Relaxed structures: P42/mnm SnO2(110) on I-42d AgInSe2(101)

2 cells of SnO2(110) on 1 of AgInSe2(101), with [001] along [010]; the film is strained by −1.2% and −4.4% in the plane and +1.8% along its normal. The learned potential PET-MAD placed the film on the substrate, for up to three pairs of terminations. DFT then relaxed up to 6 Å on each side of the interface, with the rest of the substrate held and the rest of the film rigid, and the same atoms of each slab alone.

The interface (10 Ag, 10 In, 48 O, 20 Se and 24 Sn atoms), relaxed in r2SCAN+rVV10:
112
Lattice="6.1283 0 0 3.0641 6.639 0 0 0 60.48" pbc="T T F"
Se 4.161 1.218 6.732
Ag 9.071 6.378 7.437
Ag 5.814 2.544 8.159
Se 4.758 5.061 8.503
In 3.163 0.571 9.001
Se 1.633 2.544 9.827
In 3.085 4.623 10.464
Se 7.656 6.586 11.106
Ag 6.128 1.964 11.817
Se 4.564 3.978 12.497
Ag 6.128 5.991 13.176
Se 1.532 1.38 13.885
In 3.064 3.378 14.535
Se 7.693 5.392 15.215
In 6.128 0.766 15.894
Se 4.596 2.764 16.545
Ag 6.128 4.793 17.254
Se 1.5 0.167 17.933
Ag 3.064 2.18 18.613
Se 7.66 4.209 19.321
In 3.064 6.207 19.972
Se 4.629 1.581 20.651
In 6.128 3.594 21.331
Se 4.596 5.593 21.982
Ag 3.064 0.982 22.69
Se 1.5 2.995 23.37
Ag 3.064 5.009 24.049
Se 4.596 0.398 24.758
In 6.128 2.396 25.408
Se 4.629 4.41 26.088
In 6.128 6.423 26.767
Se 1.532 1.782 27.418
Ag 3.215 3.701 28.21
Se 7.65 5.713 28.734
Ag 6.185 1.034 29.474
Se 4.669 3.085 30.299
In 6.055 5.239 30.724
Se 1.52 0.483 31.588
In 2.903 2.582 32.198
Se 8.034 5.074 32.472
O 4.251 2.172 33.88
O 1.424 2.292 33.986
O 2.87 0.066 35.104
O 5.937 0.089 35.055
Sn 5.902 2.125 35.079
Sn 7.467 5.363 35.068
O 5.842 4.158 35.164
Sn 2.854 2.106 35.378
O 2.922 4.159 35.423
Sn 4.391 5.497 35.429
O 1.25 2.037 36.612
O 4.463 2.057 36.591
O 7.444 5.472 37.267
O 4.403 5.529 37.393
O 2.862 3.431 38.614
O 2.869 0.838 38.677
O 5.918 0.82 38.738
Sn 1.319 2.122 38.666
Sn 4.403 2.131 38.664
O 5.925 3.443 38.667
Sn 2.837 5.449 38.671
Sn 5.948 5.46 38.687
O 4.393 5.448 40.013
O 7.458 5.448 40.013
O 1.329 2.125 40.741
O 4.394 2.125 40.741
O 2.862 0.104 42.089
O 5.926 0.104 42.089
Sn 2.861 2.126 42.088
Sn 5.926 2.126 42.088
O 2.862 4.148 42.085
O 5.926 4.148 42.085
Sn 4.394 5.446 42.088
Sn 7.458 5.446 42.088
O 1.329 2.128 43.435
O 4.393 2.128 43.435
O 4.394 5.445 44.163
O 7.458 5.445 44.163
O 2.862 0.829 45.507
O 5.926 0.829 45.507
Sn 1.33 2.126 45.51
Sn 4.394 2.126 45.51
O 2.862 3.424 45.511
O 5.926 3.424 45.511
Sn 2.862 5.446 45.51
Sn 5.926 5.446 45.51
O 4.393 5.448 46.857
O 7.458 5.448 46.857
O 1.329 2.125 47.585
O 4.394 2.125 47.585
O 2.86 0.115 48.944
O 5.925 0.115 48.944
Sn 2.861 2.126 48.877
Sn 5.925 2.126 48.877
O 2.86 4.136 48.916
O 5.925 4.136 48.916
Sn 4.393 5.442 48.986
Sn 7.457 5.442 48.986
O 1.329 2.139 50.23
O 4.394 2.139 50.23
O 4.393 5.416 51.05
O 7.457 5.416 51.05
Sn 1.327 2.117 52.222
Sn 4.391 2.117 52.222
O 2.86 0.867 52.49
O 5.924 0.867 52.49
Sn 2.86 5.433 52.526
Sn 5.924 5.433 52.526
O 2.86 3.354 52.555
O 5.924 3.354 52.555
O 4.392 5.454 53.74
O 7.456 5.454 53.74

The strained slab of P42/mnm SnO2(110) alone (48 O and 24 Sn atoms), relaxed in r2SCAN+rVV10:
72
Lattice="6.1283 0 0 3.0641 6.639 0 0 0 33.6" pbc="T T F"
O 1.338 2.169 6.856
O 4.402 2.169 6.856
O 2.869 0.018 7.993
O 5.934 0.018 7.993
Sn 2.87 2.101 8.068
Sn 5.934 2.1 8.068
O 2.87 4.169 8.202
O 5.934 4.169 8.202
Sn 4.402 5.431 8.379
Sn 7.466 5.431 8.378
O 1.338 2.035 9.55
O 4.402 2.035 9.551
O 4.402 5.486 10.365
O 7.466 5.487 10.365
Sn 1.338 2.116 11.605
Sn 4.402 2.116 11.605
O 2.87 3.436 11.637
O 5.934 3.435 11.637
O 2.87 0.813 11.708
O 5.934 0.813 11.708
Sn 2.87 5.445 11.72
Sn 5.934 5.445 11.72
O 4.402 5.441 13.013
O 7.466 5.441 13.013
O 1.338 2.119 13.741
O 4.402 2.119 13.741
O 2.871 0.098 15.09
O 5.935 0.098 15.09
Sn 2.87 2.12 15.089
Sn 5.934 2.12 15.089
O 2.87 4.141 15.086
O 5.935 4.141 15.086
Sn 4.402 5.439 15.089
Sn 7.467 5.439 15.089
O 1.338 2.121 16.435
O 4.402 2.121 16.435
O 4.402 5.438 17.163
O 7.466 5.438 17.163
O 2.87 0.822 18.508
O 5.935 0.822 18.508
Sn 1.338 2.12 18.511
Sn 4.402 2.12 18.511
O 2.871 3.417 18.512
O 5.935 3.417 18.512
Sn 2.87 5.439 18.511
Sn 5.934 5.439 18.511
O 4.402 5.441 19.858
O 7.466 5.441 19.858
O 1.338 2.119 20.586
O 4.402 2.119 20.586
O 2.869 0.108 21.944
O 5.933 0.108 21.944
Sn 2.87 2.119 21.877
Sn 5.934 2.119 21.877
O 2.869 4.129 21.917
O 5.933 4.129 21.917
Sn 4.401 5.435 21.987
Sn 7.465 5.435 21.987
O 1.338 2.132 23.231
O 4.402 2.132 23.231
O 4.402 5.409 24.05
O 7.466 5.409 24.05
Sn 1.336 2.11 25.223
Sn 4.4 2.11 25.223
O 2.868 0.86 25.491
O 5.933 0.86 25.491
Sn 2.869 5.426 25.526
Sn 5.933 5.426 25.526
O 2.868 3.348 25.555
O 5.932 3.348 25.555
O 4.401 5.447 26.741
O 7.465 5.447 26.741

The interface (10 Ag, 10 In, 48 O, 20 Se and 24 Sn atoms), relaxed in r2SCAN+rVV10:
112
Lattice="6.1283 0 0 3.0641 6.639 0 0 0 60.48" pbc="T T F"
Se 4.744 5.175 6.772
Se 1.494 2.68 7.683
In 2.665 0.447 8.059
In 3.045 4.545 8.583
Se 4.777 0.036 9.433
Ag 6.356 2.178 9.915
Se 4.532 3.963 10.667
Ag 6.113 5.971 11.31
Se 1.532 1.38 12.067
In 3.064 3.378 12.718
Se 7.693 5.392 13.398
In 6.128 0.766 14.077
Se 4.596 2.764 14.728
Ag 6.128 4.793 15.436
Se 1.5 0.167 16.116
Ag 3.064 2.18 16.795
Se 7.66 4.209 17.504
In 3.064 6.207 18.155
Se 4.629 1.581 18.834
In 6.128 3.594 19.514
Se 4.596 5.593 20.164
Ag 3.064 0.982 20.873
Se 1.5 2.995 21.552
Ag 3.064 5.009 22.232
Se 4.596 0.398 22.94
In 6.128 2.396 23.591
Se 4.629 4.41 24.271
In 6.128 6.423 24.95
Se 1.532 1.782 25.601
Ag 3.064 3.811 26.309
Se 7.628 5.824 26.989
Ag 6.128 1.198 27.669
Se 4.632 3.242 28.363
In 6.107 5.28 29.026
Se 1.535 0.645 29.781
In 3.065 2.678 30.36
Se 7.865 4.83 30.877
Ag 0.28 0.142 32.007
Ag 6.022 3.838 32.321
Se 4.389 1.941 32.482
O 3.669 5.52 33.854
O 6.693 5.543 33.876
O 2.116 3.469 35.03
O 2.102 0.948 35.112
Sn 3.684 2.198 35.12
Sn 8.248 5.519 35.125
O 5.221 3.497 35.24
Sn 5.186 5.545 35.173
O 5.245 0.92 35.254
Sn 6.737 2.224 35.408
O 3.649 5.514 36.548
O 6.738 5.516 36.559
O 3.654 2.224 37.252
O 6.75 2.235 37.366
O 2.137 0.203 38.629
O 5.201 0.21 38.639
Sn 5.184 2.221 38.649
O 5.198 4.232 38.643
Sn 3.668 5.54 38.613
Sn 6.735 5.535 38.616
Sn 2.159 2.219 38.669
O 2.141 4.233 38.653
O 3.673 2.223 39.979
O 6.737 2.223 39.979
O 3.673 5.539 40.707
O 6.737 5.539 40.707
O 2.141 0.923 42.052
O 5.205 0.923 42.052
Sn 3.673 2.221 42.055
Sn 6.737 2.221 42.055
O 2.141 3.518 42.056
O 5.206 3.518 42.056
Sn 5.205 5.54 42.055
Sn 8.269 5.54 42.055
O 3.673 5.542 43.401
O 6.737 5.542 43.401
O 3.673 2.22 44.13
O 6.737 2.22 44.13
O 2.141 0.199 45.478
O 5.206 0.199 45.478
Sn 2.141 2.221 45.477
Sn 5.205 2.221 45.477
O 2.141 4.243 45.474
O 5.205 4.243 45.474
Sn 3.673 5.54 45.477
Sn 6.737 5.54 45.477
O 3.673 2.223 46.823
O 6.737 2.223 46.823
O 3.673 5.539 47.552
O 6.737 5.539 47.552
Sn 5.205 5.54 48.843
Sn 8.269 5.54 48.843
O 2.14 0.911 48.883
O 5.204 0.911 48.883
O 2.14 3.529 48.91
O 5.204 3.529 48.91
Sn 3.672 2.217 48.953
Sn 6.736 2.217 48.953
O 3.673 5.553 50.197
O 6.737 5.553 50.197
O 3.672 2.191 51.016
O 6.737 2.191 51.016
Sn 3.671 5.531 52.189
Sn 6.735 5.531 52.189
O 2.139 0.129 52.521
O 5.203 0.129 52.521
Sn 2.139 2.208 52.492
Sn 5.203 2.208 52.492
O 2.139 4.281 52.457
O 5.203 4.281 52.457
O 3.671 2.229 53.707
O 6.735 2.229 53.707
